Relaxed crystal structures

ZnV3O7 (Pnma), relaxed in r2SCAN+U:
{"group": "Pnma", "cell": {"a": 9.985, "b": 10.087, "c": 5.322}, "sites": [["Zn", "4c", 0.0611, 0.25, 0.1165], ["V", "4c", 0.2818, 0.25, 0.7246], ["V", "8d", 0.1851, 0.5295, 0.7338], ["O", "4c", 0.4451, 0.25, 0.707], ["O", "8d", 0.0353, 0.5954, 0.7374], ["O", "8d", 0.2094, 0.1211, 0.9714], ["O", "8d", 0.219, 0.1145, 0.5016]]}

ScBO3 (R-3c), relaxed in r2SCAN+U:
{"group": "R-3c", "cell": {"a": 4.763, "c": 15.302}, "sites": [["Sc", "6b", 0, 0, 0], ["B", "6a", 0, 0, 0.25], ["O", "18e", 0.2893, 0, 0.25]]}
